Relaxed structures: I4/m Ti5Se4(110) on I4/m Nb5Se4(110)

1 cell of Ti5Se4(110) on 1 of Nb5Se4(110), with [001] along [001]; the film is strained by +2.5% and −1.2% in the plane and −0.4% along its normal. The learned potential PET-MAD placed the film on the substrate, for up to three pairs of terminations. DFT then relaxed up to 6 Å on each side of the interface, with the rest of the substrate held and the rest of the film rigid, and the same atoms of each slab alone.

The interface (10 Nb, 16 Se and 10 Ti atoms), relaxed in r2SCAN+rVV10:
36
Lattice="3.4443 0 0 1.7222 7.0034 0 0 0 38.4" pbc="T T F"
Se 3.444 5.51 6.615
Nb 3.445 0.494 7.045
Se 1.724 2.446 7.31
Nb 1.723 4.702 8.559
Nb 3.445 6.944 9.028
Nb 3.445 2.243 9.41
Se 3.444 4.592 10.603
Nb 1.722 6.522 11.227
Se 1.722 1.567 11.354
Se 1.722 5.437 13.596
Nb 1.722 0.481 13.723
Se 3.44 2.38 14.416
Nb 3.447 4.747 15.492
Nb 3.443 0.004 15.973
Nb 1.717 2.255 16.464
Se 1.726 4.621 17.553
Nb 3.444 6.538 18.191
Se 3.442 1.562 18.378
Ti 3.442 0.399 20.625
Se 3.442 5.453 20.622
Se 1.722 2.224 21.418
Ti 1.714 4.648 22.387
Ti 3.441 6.931 22.854
Ti 3.446 2.209 23.314
Se 3.44 4.636 24.301
Ti 1.721 6.477 25.015
Se 1.721 1.418 25.093
Se 1.719 5.423 27.399
Ti 1.719 0.364 27.452
Se 3.44 2.228 28.186
Ti 3.441 4.635 29.179
Ti 1.72 6.924 29.596
Ti 1.719 2.228 30.12
Se 1.719 4.618 31.122
Ti 3.439 6.487 31.551
Se 3.44 1.374 31.871

The slab of I4/m Nb5Se4(110) alone (10 Nb and 8 Se atoms), relaxed in r2SCAN+rVV10:
18
Lattice="3.4443 0 0 1.7222 7.0034 0 0 0 25.6" pbc="T T F"
Se 3.444 5.51 6.942
Nb 3.445 0.494 7.371
Se 1.724 2.446 7.637
Nb 1.723 4.702 8.885
Nb 3.445 6.944 9.355
Nb 3.445 2.243 9.737
Se 3.444 4.592 10.93
Nb 1.722 6.522 11.553
Se 1.722 1.567 11.681
Se 1.722 5.437 13.922
Nb 1.722 0.481 14.05
Se 3.438 2.436 14.74
Nb 3.447 4.802 15.991
Nb 3.436 0.079 16.224
Nb 1.721 2.26 16.779
Se 1.731 4.456 18.159
Nb 3.456 6.412 18.22
Se 3.449 1.404 18.708

The strained slab of I4/m Ti5Se4(110) alone (8 Se and 10 Ti atoms), relaxed in r2SCAN+rVV10:
18
Lattice="3.4443 0 0 1.7222 7.0034 0 0 0 25.6" pbc="T T F"
Se 3.44 5.47 7.163
Ti 3.444 0.354 7.47
Se 1.723 2.214 7.911
Ti 1.718 4.584 8.912
Ti 3.445 6.928 9.424
Ti 3.447 2.245 9.85
Se 3.445 4.63 10.841
Ti 1.724 6.473 11.537
Se 1.724 1.422 11.631
Se 1.725 5.44 13.945
Ti 1.725 0.381 13.999
Se 3.446 2.245 14.732
Ti 3.447 4.652 15.726
Ti 1.726 6.941 16.142
Ti 1.725 2.245 16.667
Se 1.725 4.635 17.668
Ti 3.446 6.504 18.098
Se 3.446 1.391 18.417
